Relaxed structures: F-43m CdS(110) on Fm-3m BaTe(100)

6 cells of CdS(110) on 6 of BaTe(100), with [1-1-1] along [011]; the film is strained by +3.7% and −2.2% in the plane and −1.0% along its normal. The learned potential PET-MAD placed the film on the substrate, for up to three pairs of terminations. DFT then relaxed up to 6 Å on each side of the interface, with the rest of the substrate held and the rest of the film rigid, and the same atoms of each slab alone.

The interface (36 Ba, 66 Cd, 66 S and 36 Te atoms), relaxed in r2SCAN+rVV10:
204
Lattice="9.9285 0 0 0 14.8927 0 0 0 56" pbc="T T F"
Te 0.005 0.005 7.523
Te 4.969 0.005 7.523
Te 0.005 4.969 7.523
Te 4.969 4.969 7.523
Te 0.005 9.933 7.523
Te 4.969 9.933 7.523
Ba 2.488 2.485 7.603
Ba 7.453 2.485 7.603
Ba 2.488 7.449 7.603
Ba 7.453 7.449 7.603
Ba 2.488 12.414 7.603
Ba 7.453 12.414 7.603
Ba 0.006 0.006 11.004
Ba 4.971 0.006 11.004
Te 2.486 2.488 11.024
Te 7.45 2.488 11.024
Ba 0.006 4.97 11.004
Ba 4.971 4.97 11.004
Te 2.486 7.453 11.024
Te 7.45 7.453 11.024
Ba 0.006 9.934 11.004
Ba 4.971 9.934 11.004
Te 2.486 12.417 11.024
Te 7.45 12.417 11.024
Te 0 0 14.526
Te 4.964 0 14.526
Ba 2.482 2.482 14.526
Ba 7.446 2.482 14.526
Te 0 4.964 14.526
Te 4.964 4.964 14.526
Ba 2.482 7.446 14.526
Ba 7.446 7.446 14.526
Te 0 9.928 14.526
Te 4.964 9.928 14.526
Ba 2.482 12.411 14.526
Ba 7.446 12.411 14.526
Ba 0 0 18.036
Ba 4.964 0 18.036
Te 2.482 2.482 18.036
Te 7.446 2.482 18.036
Ba 0 4.964 18.036
Ba 4.964 4.964 18.036
Te 2.482 7.446 18.036
Te 7.446 7.446 18.036
Ba 0 9.928 18.036
Ba 4.964 9.928 18.036
Te 2.482 12.411 18.036
Te 7.446 12.411 18.036
Te 4.904 0.023 21.541
Ba 7.441 2.449 21.484
Ba 2.482 2.51 21.536
Te 9.918 4.961 21.483
Ba 2.432 7.48 21.511
Ba 2.499 12.366 21.549
Ba 7.401 12.445 21.495
Te 0.047 14.874 21.525
Te 4.955 4.989 21.582
Ba 7.453 7.441 21.57
Te 4.993 9.88 21.605
Te 9.849 9.967 21.644
Te 7.546 2.301 24.825
Te 2.122 7.543 24.882
Te 7.29 12.61 24.918
Ba 9.841 4.874 24.956
Te 2.583 12.33 24.966
Ba 0.066 14.81 24.972
Ba 4.859 0.07 25.077
Ba 5.091 4.9 25.053
Te 2.502 2.678 25.214
Ba 4.894 9.817 25.188
Ba 9.805 10.197 25.227
Te 7.429 7.39 25.281
Cd 1.407 7.569 27.744
Cd 7.462 6.026 27.85
Cd 7.472 12.928 27.818
S 0.078 13.074 27.805
Cd 3.76 2.96 27.921
S 6.196 3.754 27.911
S 6.726 10.521 27.897
S 3.459 0.458 27.98
S 0.021 5.519 27.972
S 3.834 8.127 27.958
Cd 1.091 0.289 28.609
Cd 4.434 10.338 28.823
Cd 7.238 2.165 29.566
S 0.254 9.267 29.608
Cd 0.798 11.736 29.832
S 6.792 14.471 29.755
Cd 7.654 9.361 29.928
S 9.806 1.966 29.954
S 3.226 4.415 29.959
Cd 4.271 6.735 30.01
Cd 0.714 4.378 30.068
S 6.778 6.996 30.078
Cd 4.314 14.313 30.08
S 3.319 11.97 30.212
S 6.675 3.153 31.92
Cd 0.827 8.206 31.878
S 6.768 10.709 31.945
S 0.071 13.092 31.916
Cd 7.467 13.194 31.891
Cd 0.758 0.655 31.993
S 3.313 0.748 32.005
Cd 4.144 3.166 31.966
Cd 7.458 5.556 32.023
S 3.372 8.148 31.971
S 0.046 5.766 32.059
Cd 4.244 10.517 32.123
Cd 7.46 1.934 34.018
S 0.066 1.98 34.017
Cd 0.841 4.416 34.018
S 3.376 4.463 34.017
Cd 4.15 6.898 34.018
S 6.685 6.945 34.017
S 0.066 9.427 34.017
Cd 7.46 9.38 34.018
Cd 0.841 11.862 34.018
S 3.376 11.909 34.017
Cd 4.15 14.344 34.018
S 6.685 14.391 34.017
Cd 0.841 0.693 36.07
S 3.376 0.739 36.068
Cd 4.15 3.175 36.07
S 6.685 3.221 36.068
S 0.066 5.704 36.068
Cd 7.46 5.657 36.07
Cd 0.841 8.139 36.07
S 3.376 8.186 36.068
Cd 4.15 10.621 36.07
S 6.685 10.668 36.068
S 0.066 13.15 36.068
Cd 7.46 13.103 36.07
Cd 7.46 1.934 38.121
S 0.066 1.98 38.12
Cd 0.841 4.416 38.121
S 3.376 4.463 38.12
Cd 4.15 6.898 38.121
S 6.685 6.945 38.12
S 0.066 9.427 38.12
Cd 7.46 9.38 38.121
Cd 0.841 11.862 38.121
S 3.376 11.909 38.12
Cd 4.15 14.344 38.121
S 6.685 14.391 38.12
Cd 0.841 0.693 40.173
S 3.376 0.739 40.171
Cd 4.15 3.175 40.173
S 6.685 3.221 40.171
S 0.066 5.704 40.171
Cd 7.46 5.657 40.173
Cd 0.841 8.139 40.173
S 3.376 8.186 40.171
Cd 4.15 10.621 40.173
S 6.685 10.668 40.171
S 0.066 13.15 40.171
Cd 7.46 13.103 40.173
Cd 7.46 1.934 42.224
S 0.066 1.98 42.223
Cd 0.841 4.416 42.224
S 3.376 4.463 42.223
Cd 4.15 6.898 42.224
S 6.685 6.945 42.223
S 0.066 9.427 42.223
Cd 7.46 9.38 42.224
Cd 0.841 11.862 42.224
S 3.376 11.909 42.223
Cd 4.15 14.344 42.224
S 6.685 14.391 42.223
Cd 0.85 0.643 44.211
Cd 4.16 3.125 44.211
Cd 7.469 5.607 44.211
Cd 0.85 8.089 44.211
Cd 4.16 10.571 44.211
Cd 7.469 13.053 44.211
S 3.388 0.698 44.302
S 6.697 3.18 44.302
S 0.078 5.663 44.302
S 3.388 8.145 44.302
S 6.697 10.627 44.302
S 0.078 13.109 44.302
S 0.07 1.951 46.262
S 3.38 4.433 46.262
S 6.689 6.915 46.262
S 0.07 9.398 46.262
S 3.38 11.88 46.262
S 6.689 14.362 46.262
Cd 7.474 1.901 46.424
Cd 0.855 4.383 46.424
Cd 4.164 6.865 46.424
Cd 7.474 9.347 46.424
Cd 0.855 11.829 46.424
Cd 4.164 14.311 46.424
Cd 1.032 0.283 47.841
Cd 4.341 2.765 47.841
Cd 7.651 5.247 47.841
Cd 1.032 7.729 47.841
Cd 4.341 10.211 47.841
Cd 7.651 12.694 47.841
S 3.388 0.602 48.493
S 6.698 3.084 48.493
S 0.079 5.567 48.493
S 3.388 8.049 48.493
S 6.698 10.531 48.493
S 0.079 13.013 48.493

The strained slab of F-43m CdS(110) alone (66 Cd and 66 S atoms), relaxed in r2SCAN+rVV10:
132
Lattice="9.9285 0 0 0 14.8927 0 0 0 34.56" pbc="T T F"
S 3.371 0.615 6.908
S 6.681 3.097 6.908
S 0.062 5.58 6.908
S 3.371 8.062 6.908
S 6.681 10.544 6.908
S 0.062 13.026 6.908
Cd 1.014 0.296 7.559
Cd 4.324 2.778 7.559
Cd 7.633 5.261 7.559
Cd 1.014 7.743 7.559
Cd 4.324 10.225 7.559
Cd 7.633 12.707 7.559
Cd 7.456 1.914 8.977
Cd 0.837 4.396 8.977
Cd 4.147 6.878 8.977
Cd 7.456 9.36 8.977
Cd 0.837 11.842 8.977
Cd 4.147 14.325 8.977
S 0.053 1.965 9.138
S 3.362 4.447 9.138
S 6.672 6.929 9.138
S 0.053 9.411 9.138
S 3.362 11.893 9.138
S 6.672 14.375 9.138
S 3.37 0.711 11.099
S 6.68 3.194 11.099
S 0.061 5.676 11.099
S 3.37 8.158 11.099
S 6.68 10.64 11.099
S 0.061 13.122 11.099
Cd 0.833 0.655 11.188
Cd 4.142 3.138 11.188
Cd 7.452 5.62 11.188
Cd 0.833 8.102 11.188
Cd 4.142 10.584 11.188
Cd 7.452 13.066 11.188
Cd 7.442 1.947 13.178
S 0.049 1.994 13.176
Cd 0.823 4.429 13.178
S 3.358 4.476 13.176
Cd 4.133 6.912 13.178
S 6.668 6.958 13.176
S 0.049 9.44 13.176
Cd 7.442 9.394 13.178
Cd 0.823 11.876 13.178
S 3.358 11.922 13.176
Cd 4.133 14.358 13.178
S 6.668 14.405 13.176
Cd 0.823 0.706 15.229
S 3.358 0.753 15.228
Cd 4.133 3.188 15.229
S 6.668 3.235 15.228
S 0.049 5.717 15.228
Cd 7.442 5.67 15.229
Cd 0.823 8.153 15.229
S 3.358 8.199 15.228
Cd 4.133 10.635 15.229
S 6.668 10.681 15.228
Cd 7.442 13.117 15.229
S 0.049 13.164 15.228
Cd 7.442 1.947 17.281
S 0.049 1.994 17.279
Cd 0.823 4.429 17.281
S 3.358 4.476 17.279
Cd 4.133 6.912 17.281
S 6.668 6.958 17.279
S 0.049 9.44 17.279
Cd 7.442 9.394 17.281
Cd 0.823 11.876 17.281
S 3.358 11.922 17.279
Cd 4.133 14.358 17.281
S 6.668 14.405 17.279
Cd 0.823 0.706 19.332
S 3.358 0.753 19.331
Cd 4.133 3.188 19.332
S 6.668 3.235 19.331
S 0.049 5.717 19.331
Cd 7.442 5.67 19.332
Cd 0.823 8.153 19.332
S 3.358 8.199 19.331
Cd 4.133 10.635 19.332
S 6.668 10.681 19.331
Cd 7.442 13.117 19.332
S 0.049 13.164 19.331
Cd 7.442 1.947 21.384
S 0.049 1.994 21.382
Cd 0.823 4.429 21.384
S 3.358 4.476 21.382
Cd 4.133 6.912 21.384
S 6.668 6.958 21.382
S 0.049 9.44 21.382
Cd 7.442 9.394 21.384
Cd 0.823 11.876 21.384
S 3.358 11.922 21.382
Cd 4.133 14.358 21.384
S 6.668 14.405 21.382
Cd 0.833 0.656 23.371
Cd 4.142 3.139 23.371
Cd 7.452 5.621 23.371
Cd 0.833 8.103 23.371
Cd 4.142 10.585 23.371
Cd 7.452 13.067 23.371
S 3.37 0.712 23.461
S 6.68 3.194 23.461
S 0.061 5.676 23.461
S 3.37 8.158 23.461
S 6.68 10.64 23.461
S 0.061 13.123 23.461
S 0.053 1.965 25.422
S 3.362 4.447 25.422
S 6.672 6.929 25.422
S 0.053 9.411 25.422
S 3.362 11.893 25.422
S 6.672 14.376 25.422
Cd 7.456 1.914 25.583
Cd 0.838 4.396 25.583
Cd 4.147 6.878 25.583
Cd 7.456 9.361 25.583
Cd 0.838 11.843 25.583
Cd 4.147 14.325 25.583
Cd 1.014 0.297 27
Cd 4.324 2.779 27
Cd 7.633 5.261 27
Cd 1.014 7.743 27
Cd 4.324 10.225 27
Cd 7.633 12.707 27
S 3.371 0.616 27.652
S 6.681 3.098 27.652
S 0.061 5.58 27.652
S 3.371 8.062 27.652
S 6.681 10.545 27.652
S 0.061 13.027 27.652
